Relaxed structures: R-3 CaSnO3(01-12) on F-43m InP(110)

3 cells of CaSnO3(01-12) on 4 of InP(110), with [01-1-1] along [001]; the film is strained by +0.8% and −1.8% in the plane and +0.5% along its normal. The learned potential PET-MAD placed the film on the substrate, for up to three pairs of terminations. DFT then relaxed up to 6 Å on each side of the interface, with the rest of the substrate held and the rest of the film rigid, and the same atoms of each slab alone.

The interface (30 Ca, 44 In, 90 O, 44 P and 30 Sn atoms), relaxed in r2SCAN+rVV10:
238
Lattice="0 5.886 0 -16.6482 0 0 0 0 56" pbc="T T F"
P -14.569 4.235 6.995
P -10.407 4.235 6.995
P -6.245 4.235 6.995
P -2.083 4.235 6.995
In -12.489 5.468 7.657
In -8.327 5.468 7.657
In -4.165 5.468 7.657
In -0.003 5.468 7.657
In -14.565 2.93 9.216
In -10.403 2.93 9.216
In -6.24 2.93 9.216
In -2.079 2.93 9.216
P -16.646 1.466 9.316
P -12.484 1.466 9.316
P -8.322 1.466 9.316
P -4.16 1.466 9.316
P -14.566 4.383 11.35
P -10.404 4.383 11.35
P -6.242 4.383 11.35
P -2.08 4.383 11.35
In -16.646 5.865 11.41
In -12.484 5.865 11.41
In -8.322 5.865 11.41
In -4.16 5.865 11.41
P -12.486 1.472 13.456
P -8.324 1.472 13.456
P -4.162 1.472 13.456
P 0 1.472 13.456
In -14.567 2.943 13.456
In -10.405 2.943 13.456
In -6.243 2.943 13.456
In -2.081 2.943 13.456
In -12.486 0 15.537
In -8.324 0 15.537
In -4.162 0 15.537
In 0 0 15.537
P -14.567 4.415 15.537
P -10.405 4.415 15.537
P -6.243 4.415 15.537
P -2.081 4.415 15.537
P -12.486 1.472 17.618
P -8.324 1.472 17.618
P -4.162 1.472 17.618
P 0 1.472 17.618
In -14.567 2.943 17.618
In -10.405 2.943 17.618
In -6.243 2.943 17.618
In -2.081 2.943 17.618
In -12.486 0 19.699
In -8.324 0 19.699
In -4.162 0 19.699
In 0 0 19.699
P -14.567 4.415 19.699
P -10.405 4.415 19.699
P -6.243 4.415 19.699
P -2.081 4.415 19.699
P -12.486 1.472 21.78
P -8.324 1.472 21.78
P -4.162 1.472 21.78
P 0 1.472 21.78
In -14.567 2.943 21.78
In -10.405 2.943 21.78
In -6.243 2.943 21.78
In -2.081 2.943 21.78
P -2.12 4.478 23.742
In -16.613 5.796 23.742
In -4.24 0.01 23.84
In -12.432 0.008 23.911
In -8.348 0.056 23.933
P -14.513 4.378 23.888
P -6.289 4.415 23.871
P -10.391 4.37 23.964
P -0.054 1.469 25.741
In -2.133 2.945 25.723
P -4.183 1.504 25.89
In -14.537 2.758 25.879
P -8.274 1.572 26.041
P -12.453 1.379 26.11
In -6.189 3.1 26.07
In -10.41 2.966 26.171
In -0.132 5.431 27.277
In -3.932 5.754 27.79
P -2.043 4.065 27.945
P -14.822 4.128 28.009
In -8.262 5.801 27.974
In -12.816 5.608 28.113
P -6.081 4.422 28.23
P -10.466 4.48 28.282
O -3.374 0.632 29.816
O -13.827 0.586 29.859
O -8.525 0.62 30.009
Ca -1.238 1.773 30.344
Ca -6.541 1.791 30.399
O -13.093 3.799 30.537
Ca -12.061 1.82 30.585
Sn -14.844 4.808 30.608
O -7.767 3.651 30.661
O -2.255 3.723 30.693
Sn -9.419 4.786 30.776
Sn -3.867 4.89 30.901
O -16.562 0.037 31.253
O -16.106 3.289 31.264
O -5.016 3.322 31.421
O -10.999 0.045 31.559
O -5.508 0.057 31.614
O -10.539 3.282 31.585
Sn -1.008 4.366 32.215
Ca -14.95 1.633 32.346
Sn -6.671 4.349 32.298
Sn -12.188 4.392 32.297
Ca -9.233 1.631 32.381
Ca -3.805 1.728 32.465
O -14.039 5.323 32.513
O -8.444 5.308 32.612
O -2.788 5.457 32.578
O -1.649 2.415 32.845
O -12.869 2.44 32.868
O -7.173 2.383 32.881
O -5.882 4.32 34.207
O -0.327 4.34 34.15
O -11.509 4.356 34.226
O -15.833 1.47 34.461
O -10.282 1.487 34.465
O -4.725 1.467 34.497
Ca -14.868 5.129 34.635
Ca -3.787 5.143 34.644
Ca -9.378 5.121 34.653
Sn -12.108 2.388 34.757
Sn -6.549 2.387 34.79
Sn -0.998 2.39 34.762
O -13.253 0.843 35.449
O -7.704 0.843 35.449
O -2.155 0.843 35.449
O -13.727 3.455 35.639
O -8.178 3.455 35.639
O -2.628 3.455 35.639
Sn -14.878 1.905 36.327
Sn -9.329 1.905 36.327
Sn -3.78 1.905 36.327
Ca -12.099 5.054 36.462
Ca -6.55 5.054 36.462
Ca -1 5.054 36.462
O -11.145 2.831 36.613
O -5.596 2.831 36.613
O -0.046 2.831 36.613
O -15.548 5.862 36.881
O -9.999 5.862 36.881
O -4.449 5.862 36.881
O -14.206 1.844 38.27
O -8.657 1.844 38.27
O -3.107 1.844 38.27
O -13.059 4.875 38.538
O -7.51 4.875 38.538
O -1.96 4.875 38.538
Ca -12.105 2.651 38.688
Ca -6.556 2.651 38.688
Ca -1.006 2.651 38.688
Sn -14.876 5.8 38.825
Sn -9.327 5.8 38.825
Sn -3.778 5.8 38.825
O -16.028 4.249 39.51
O -10.479 4.249 39.51
O -4.929 4.249 39.51
O -16.502 0.976 39.701
O -10.953 0.976 39.701
O -5.403 0.976 39.701
Sn -12.104 5.311 40.388
Sn -6.554 5.311 40.388
Sn -1.005 5.311 40.388
Ca -14.874 2.575 40.524
Ca -9.325 2.575 40.524
Ca -3.775 2.575 40.524
O -13.92 0.351 40.674
O -8.371 0.351 40.674
O -2.821 0.351 40.674
O -12.773 3.382 40.942
O -7.224 3.382 40.942
O -1.675 3.382 40.942
O -11.431 5.25 42.331
O -5.882 5.25 42.331
O -0.333 5.25 42.331
O -15.834 2.395 42.599
O -10.284 2.395 42.599
O -4.735 2.395 42.599
Ca -14.88 0.171 42.749
Ca -9.331 0.171 42.749
Ca -3.781 0.171 42.749
Sn -12.102 3.321 42.886
Sn -6.552 3.321 42.886
Sn -1.003 3.321 42.886
O -13.253 1.77 43.572
O -7.704 1.77 43.572
O -2.155 1.77 43.572
O -13.727 4.382 43.762
O -8.178 4.382 43.762
O -2.628 4.382 43.762
Ca -12.075 0.091 44.536
Ca -6.526 0.091 44.536
Ca -0.977 0.091 44.536
Sn -14.875 2.84 44.457
Sn -9.325 2.84 44.457
Sn -3.776 2.84 44.457
O -11.143 3.761 44.733
O -5.593 3.761 44.733
O -0.044 3.761 44.733
O -15.554 0.925 45.022
O -10.004 0.925 45.022
O -4.455 0.925 45.022
O -14.221 2.806 46.402
O -8.672 2.806 46.402
O -3.123 2.806 46.402
O -13.045 5.814 46.533
O -7.496 5.814 46.533
O -1.946 5.814 46.533
Ca -12.061 3.528 46.84
Ca -6.512 3.528 46.84
Ca -0.963 3.528 46.84
Sn -14.841 0.857 46.956
Sn -9.292 0.857 46.956
Sn -3.743 0.857 46.956
O -15.935 5.152 47.649
O -10.386 5.152 47.649
O -4.836 5.152 47.649
O -16.457 1.865 47.934
O -10.907 1.865 47.934
O -5.358 1.865 47.934
Sn -12.133 0.287 48.347
Sn -6.583 0.287 48.347
Sn -1.034 0.287 48.347
O -13.799 1.367 48.717
O -8.25 1.367 48.717
O -2.701 1.367 48.717
Ca -14.721 3.483 48.73
Ca -9.171 3.483 48.73
Ca -3.622 3.483 48.73
O -12.705 4.412 49.003
O -7.156 4.412 49.003
O -1.606 4.412 49.003

The strained slab of R-3 CaSnO3(01-12) alone (30 Ca, 90 O and 30 Sn atoms), relaxed in r2SCAN+rVV10:
150
Lattice="0 5.886 0 -16.6482 0 0 0 0 32" pbc="T T F"
O -14.269 0.806 6.61
O -8.719 0.806 6.61
O -3.17 0.806 6.61
Ca -12.26 1.741 6.893
Ca -6.711 1.741 6.893
Ca -1.161 1.741 6.893
O -13.192 3.851 6.897
O -7.642 3.851 6.897
O -2.093 3.851 6.897
Sn -14.849 4.94 7.271
Sn -9.299 4.94 7.271
Sn -3.75 4.94 7.271
O -16.071 3.36 7.672
O -10.522 3.36 7.672
O -4.973 3.36 7.672
O -16.595 0.069 7.957
O -11.046 0.069 7.957
O -5.496 0.069 7.957
Sn -12.138 4.363 8.648
Sn -6.589 4.363 8.648
Sn -1.04 4.363 8.648
Ca -14.92 1.702 8.775
Ca -9.371 1.702 8.775
Ca -3.821 1.702 8.775
O -13.939 5.284 9.077
O -8.39 5.284 9.077
O -2.84 5.284 9.077
O -12.759 2.415 9.208
O -7.21 2.415 9.208
O -1.66 2.415 9.208
O -11.424 4.295 10.576
O -5.874 4.295 10.576
O -0.325 4.295 10.576
O -15.839 1.466 10.877
O -10.29 1.466 10.877
O -4.741 1.466 10.877
Ca -14.907 5.133 11.079
Ca -9.358 5.133 11.079
Ca -3.808 5.133 11.079
Sn -12.106 2.385 11.155
Sn -6.556 2.385 11.155
Sn -1.007 2.385 11.155
O -13.253 0.842 11.845
O -7.703 0.842 11.845
O -2.154 0.842 11.845
O -13.726 3.455 12.036
O -8.177 3.455 12.036
O -2.628 3.455 12.036
Sn -14.877 1.904 12.723
Sn -9.328 1.904 12.723
Sn -3.779 1.904 12.723
Ca -12.099 5.054 12.859
Ca -6.549 5.054 12.859
Ca -1 5.054 12.859
O -11.144 2.83 13.009
O -5.595 2.83 13.009
O -0.046 2.83 13.009
O -15.547 5.861 13.277
O -9.998 5.861 13.277
O -4.449 5.861 13.277
O -14.205 1.843 14.666
O -8.656 1.843 14.666
O -3.107 1.843 14.666
O -13.058 4.874 14.934
O -7.509 4.874 14.934
O -1.959 4.874 14.934
Ca -12.104 2.651 15.084
Ca -6.555 2.651 15.084
Ca -1.006 2.651 15.084
Sn -14.876 5.8 15.221
Sn -9.326 5.8 15.221
Sn -3.777 5.8 15.221
O -16.027 4.249 15.907
O -10.478 4.249 15.907
O -4.928 4.249 15.907
O -16.501 0.976 16.097
O -10.952 0.976 16.097
O -5.402 0.976 16.097
Sn -12.103 5.311 16.784
Sn -6.553 5.311 16.784
Sn -1.004 5.311 16.784
Ca -14.873 2.574 16.92
Ca -9.324 2.574 16.92
Ca -3.774 2.574 16.92
O -13.919 0.351 17.071
O -8.37 0.351 17.071
O -2.82 0.351 17.071
O -12.773 3.382 17.338
O -7.223 3.382 17.338
O -1.674 3.382 17.338
O -11.431 5.25 18.727
O -5.881 5.25 18.727
O -0.332 5.25 18.727
O -15.833 2.395 18.995
O -10.284 2.395 18.995
O -4.734 2.395 18.995
Ca -14.879 0.171 19.145
Ca -9.33 0.171 19.145
Ca -3.78 0.171 19.145
Sn -12.101 3.32 19.282
Sn -6.552 3.32 19.282
Sn -1.002 3.32 19.282
O -13.253 1.769 19.968
O -7.703 1.769 19.968
O -2.154 1.769 19.968
O -13.726 4.382 20.158
O -8.177 4.382 20.158
O -2.628 4.382 20.158
Ca -12.075 0.091 20.932
Ca -6.525 0.091 20.932
Ca -0.976 0.091 20.932
Sn -14.874 2.84 20.853
Sn -9.324 2.84 20.853
Sn -3.775 2.84 20.853
O -11.142 3.76 21.129
O -5.593 3.76 21.129
O -0.043 3.76 21.129
O -15.553 0.925 21.418
O -10.003 0.925 21.418
O -4.454 0.925 21.418
O -14.22 2.805 22.798
O -8.671 2.805 22.798
O -3.122 2.805 22.798
O -13.044 5.814 22.93
O -7.495 5.814 22.93
O -1.946 5.814 22.93
Ca -12.061 3.528 23.236
Ca -6.511 3.528 23.236
Ca -0.962 3.528 23.236
Sn -14.841 0.857 23.352
Sn -9.291 0.857 23.352
Sn -3.742 0.857 23.352
O -15.934 5.152 24.045
O -10.385 5.152 24.045
O -4.835 5.152 24.045
O -16.456 1.865 24.33
O -10.907 1.865 24.33
O -5.357 1.865 24.33
Sn -12.132 0.287 24.744
Sn -6.582 0.287 24.744
Sn -1.033 0.287 24.744
O -13.799 1.367 25.113
O -8.249 1.367 25.113
O -2.7 1.367 25.113
Ca -14.72 3.483 25.126
Ca -9.17 3.483 25.126
Ca -3.621 3.483 25.126
O -12.704 4.411 25.399
O -7.155 4.411 25.399
O -1.605 4.411 25.399
